Relaxed structures: Fm-3m NaH(100) on Pna21 MgGeN2(100)

6 cells of NaH(100) on 2 of MgGeN2(100), with [011] along [010]; the film is strained by +2.3% and −2.0% in the plane and +0.1% along its normal. The learned potential PET-MAD placed the film on the substrate, for up to three pairs of terminations. DFT then relaxed up to 6 Å on each side of the interface, with the rest of the substrate held and the rest of the film rigid, and the same atoms of each slab alone.

The interface (28 Ge, 48 H, 28 Mg, 56 N and 48 Na atoms), relaxed in r2SCAN+rVV10:
208
Lattice="0 6.5931 0 -10.3235 0 0 0 0 50.4" pbc="T T F"
N -9.832 5.69 6.951
N -4.67 5.69 6.951
Mg -7.842 5.778 7.047
Mg -2.68 5.778 7.047
N -9.634 2.592 7.245
N -4.472 2.592 7.245
Ge -7.901 2.523 7.474
Ge -2.739 2.523 7.474
N -7.032 4.041 7.808
N -1.87 4.041 7.808
Ge -10.307 4.23 7.835
Ge -5.145 4.23 7.835
Mg -5.166 0.777 7.89
Mg -0.004 0.777 7.89
N -7.243 0.938 8.039
N -2.082 0.938 8.039
N -9.85 4.229 9.704
N -4.688 4.229 9.704
Mg -7.743 4.145 9.832
Mg -2.581 4.145 9.832
N -9.638 0.701 9.914
N -4.476 0.701 9.914
Ge -7.796 0.809 9.878
Ge -2.635 0.809 9.878
Ge -5.18 5.75 10.645
Ge -0.018 5.75 10.645
N -7.042 5.895 10.588
N -1.88 5.895 10.588
Mg -5.163 2.481 10.699
Mg -0.001 2.481 10.699
N -7.261 2.346 10.785
N -2.099 2.346 10.785
N -9.835 5.648 12.441
N -4.673 5.648 12.441
Mg -7.743 5.781 12.524
Mg -2.581 5.781 12.524
Ge -7.783 2.467 12.586
Ge -2.621 2.467 12.586
N -9.642 2.59 12.661
N -4.48 2.59 12.661
N -7.061 4.004 13.321
N -1.9 4.004 13.321
Ge -5.202 4.126 13.396
Ge -0.04 4.126 13.396
Mg -5.162 0.812 13.458
Mg 0 0.812 13.458
N -7.254 0.945 13.541
N -2.093 0.945 13.541
N -9.835 4.242 15.186
N -4.673 4.242 15.186
Ge -7.783 0.83 15.331
Ge -2.621 0.83 15.331
Mg -7.743 4.109 15.269
Mg -2.581 4.109 15.269
N -9.642 0.707 15.406
N -4.48 0.707 15.406
Ge -5.202 5.763 16.141
Ge -0.04 5.763 16.141
N -7.061 5.886 16.066
N -1.9 5.886 16.066
Mg -5.162 2.484 16.203
Mg 0 2.484 16.203
N -7.254 2.351 16.286
N -2.093 2.351 16.286
N -9.835 5.648 17.931
N -4.673 5.648 17.931
Mg -7.743 5.781 18.015
Mg -2.581 5.781 18.015
Ge -7.783 2.467 18.076
Ge -2.621 2.467 18.076
N -9.642 2.59 18.151
N -4.48 2.59 18.151
N -7.061 4.004 18.811
N -1.9 4.004 18.811
Mg -5.162 0.812 18.948
Mg 0 0.812 18.948
Ge -5.202 4.126 18.886
Ge -0.04 4.126 18.886
N -7.254 0.945 19.031
N -2.093 0.945 19.031
Mg -2.586 4.102 20.743
N -9.833 4.239 20.685
N -4.684 4.246 20.673
Ge -7.785 0.837 20.828
Ge -2.608 0.842 20.818
Mg -7.747 4.117 20.774
N -9.642 0.696 20.902
N -4.472 0.711 20.895
N -1.89 5.877 21.511
Ge -5.219 5.774 21.61
Ge -0.04 5.76 21.624
N -7.069 5.894 21.561
N -2.06 2.369 21.743
Mg -10.271 2.471 21.729
Mg -5.215 2.476 21.66
N -7.311 2.364 21.781
N -4.656 5.63 23.387
Mg -2.59 5.738 23.43
Ge -2.622 2.408 23.532
N -9.868 5.637 23.451
N -4.479 2.598 23.585
Mg -7.736 5.821 23.565
Ge -7.713 2.374 23.651
N -9.633 2.521 23.775
Ge -5.241 4.109 24.231
N -7.053 3.998 24.311
Ge -0.113 4.09 24.314
Mg -5.035 0.814 24.386
Mg -0.238 0.78 24.445
N -1.948 3.964 24.377
N -2.277 0.878 24.461
N -7.13 0.922 24.582
H -4.721 4.321 25.792
H -10.065 4.336 25.856
Na -2.519 2.369 26.337
Na -2.604 5.918 26.273
H -4.604 0.784 26.466
H -0.251 0.779 26.486
Na -8.95 2.405 26.503
Na -6.468 5.91 26.486
Na -6.328 2.43 26.556
Na -9.107 5.865 27.068
H -7.684 4.155 27.239
H -7.694 0.87 27.436
H -2.512 2.53 28.778
H -2.505 5.756 28.766
Na -4.349 0.834 28.989
Na -0.732 0.878 29.073
Na -4.292 4.159 29.241
H -9.499 2.532 29.335
H -5.852 2.524 29.314
Na -7.641 4.116 29.334
Na -0.775 4.135 29.288
H -9.515 5.771 29.33
Na -7.635 0.884 29.439
H -5.88 5.773 29.351
H -7.678 0.853 31.661
H -4.237 0.853 31.661
H -0.795 0.853 31.661
Na -9.399 2.501 31.661
Na -5.957 2.501 31.661
Na -2.516 2.501 31.661
H -7.678 4.149 31.661
H -4.237 4.149 31.661
H -0.795 4.149 31.661
Na -9.399 5.798 31.661
Na -5.957 5.798 31.661
Na -2.516 5.798 31.661
Na -7.678 0.853 34.042
Na -4.237 0.853 34.042
Na -0.795 0.853 34.042
H -9.399 2.501 34.042
H -5.957 2.501 34.042
H -2.516 2.501 34.042
Na -7.678 4.149 34.042
Na -4.237 4.149 34.042
Na -0.795 4.149 34.042
H -9.399 5.798 34.042
H -5.957 5.798 34.042
H -2.516 5.798 34.042
H -7.678 0.853 36.423
H -4.237 0.853 36.423
H -0.795 0.853 36.423
Na -9.399 2.501 36.423
Na -5.957 2.501 36.423
Na -2.516 2.501 36.423
H -7.678 4.149 36.423
H -4.237 4.149 36.423
H -0.795 4.149 36.423
Na -9.399 5.798 36.423
Na -5.957 5.798 36.423
Na -2.516 5.798 36.423
Na -7.678 0.853 38.804
Na -4.237 0.853 38.804
Na -0.795 0.853 38.804
H -9.399 2.501 38.804
H -5.957 2.501 38.804
H -2.516 2.501 38.804
Na -7.678 4.149 38.804
Na -4.237 4.149 38.804
Na -0.795 4.149 38.804
H -9.399 5.798 38.804
H -5.957 5.798 38.804
H -2.516 5.798 38.804
H -7.674 0.861 41.171
H -4.233 0.861 41.171
H -0.792 0.861 41.171
Na -9.389 2.508 41.177
Na -5.947 2.508 41.177
Na -2.506 2.508 41.177
H -7.674 4.157 41.171
H -4.233 4.157 41.171
H -0.792 4.157 41.171
Na -9.389 5.804 41.177
Na -5.947 5.804 41.177
Na -2.506 5.804 41.177
Na -7.675 0.853 43.544
Na -4.234 0.853 43.544
Na -0.793 0.853 43.544
Na -7.675 4.149 43.544
Na -4.234 4.149 43.544
Na -0.793 4.149 43.544
H -9.4 2.505 43.565
H -5.958 2.505 43.565
H -2.517 2.505 43.565
H -9.4 5.802 43.565
H -5.958 5.802 43.565
H -2.517 5.802 43.565

The strained slab of Fm-3m NaH(100) alone (48 H and 48 Na atoms), relaxed in r2SCAN+rVV10:
96
Lattice="0 6.5931 0 -10.3235 0 0 0 0 30.24" pbc="T T F"
H -7.686 0.858 6.797
H -4.242 0.859 6.796
H -0.804 0.855 6.799
Na -9.4 2.499 6.813
Na -5.959 2.5 6.815
Na -2.521 2.496 6.811
H -7.684 4.152 6.798
H -4.244 4.157 6.798
H -0.802 4.152 6.795
Na -9.404 5.795 6.81
Na -5.961 5.799 6.81
Na -2.518 5.801 6.814
Na -7.69 0.846 9.181
Na -4.245 0.849 9.187
Na -0.804 0.86 9.179
H -9.409 2.504 9.184
H -5.964 2.501 9.187
H -2.525 2.505 9.179
Na -7.68 4.143 9.183
Na -4.242 4.145 9.176
Na -0.801 4.155 9.18
H -9.404 5.801 9.185
H -5.963 5.801 9.183
H -2.519 5.802 9.188
H -7.684 0.851 11.54
H -4.243 0.851 11.54
H -0.801 0.851 11.54
Na -9.405 2.499 11.54
Na -5.963 2.499 11.54
Na -2.522 2.499 11.54
H -7.684 4.148 11.54
H -4.243 4.148 11.54
H -0.801 4.148 11.54
Na -9.405 5.796 11.54
Na -5.963 5.796 11.54
Na -2.522 5.796 11.54
Na -7.684 0.851 13.921
Na -4.243 0.851 13.921
Na -0.801 0.851 13.921
H -9.405 2.499 13.921
H -5.963 2.499 13.921
H -2.522 2.499 13.921
Na -7.684 4.148 13.921
Na -4.243 4.148 13.921
Na -0.801 4.148 13.921
H -9.405 5.796 13.921
H -5.963 5.796 13.921
H -2.522 5.796 13.921
H -7.684 0.851 16.303
H -4.243 0.851 16.303
H -0.801 0.851 16.303
Na -9.405 2.499 16.303
Na -5.963 2.499 16.303
Na -2.522 2.499 16.303
H -7.684 4.148 16.303
H -4.243 4.148 16.303
H -0.801 4.148 16.303
Na -9.405 5.796 16.303
Na -5.963 5.796 16.303
Na -2.522 5.796 16.303
Na -7.684 0.851 18.684
Na -4.243 0.851 18.684
Na -0.801 0.851 18.684
H -9.405 2.499 18.684
H -5.963 2.499 18.684
H -2.522 2.499 18.684
Na -7.684 4.148 18.684
Na -4.243 4.148 18.684
Na -0.801 4.148 18.684
H -9.405 5.796 18.684
H -5.963 5.796 18.684
H -2.522 5.796 18.684
H -7.68 0.859 21.051
H -4.239 0.859 21.051
H -0.798 0.859 21.051
Na -9.395 2.506 21.056
Na -5.954 2.506 21.056
Na -2.512 2.506 21.056
H -7.68 4.156 21.051
H -4.239 4.156 21.051
H -0.798 4.156 21.051
Na -9.395 5.803 21.056
Na -5.954 5.803 21.056
Na -2.512 5.803 21.056
Na -7.681 0.851 23.424
Na -4.24 0.851 23.424
Na -0.799 0.851 23.424
H -9.406 2.503 23.445
H -5.964 2.503 23.445
H -2.523 2.503 23.445
Na -7.681 4.148 23.424
Na -4.24 4.148 23.424
Na -0.799 4.148 23.424
H -9.406 5.8 23.445
H -5.964 5.8 23.445
H -2.523 5.8 23.445
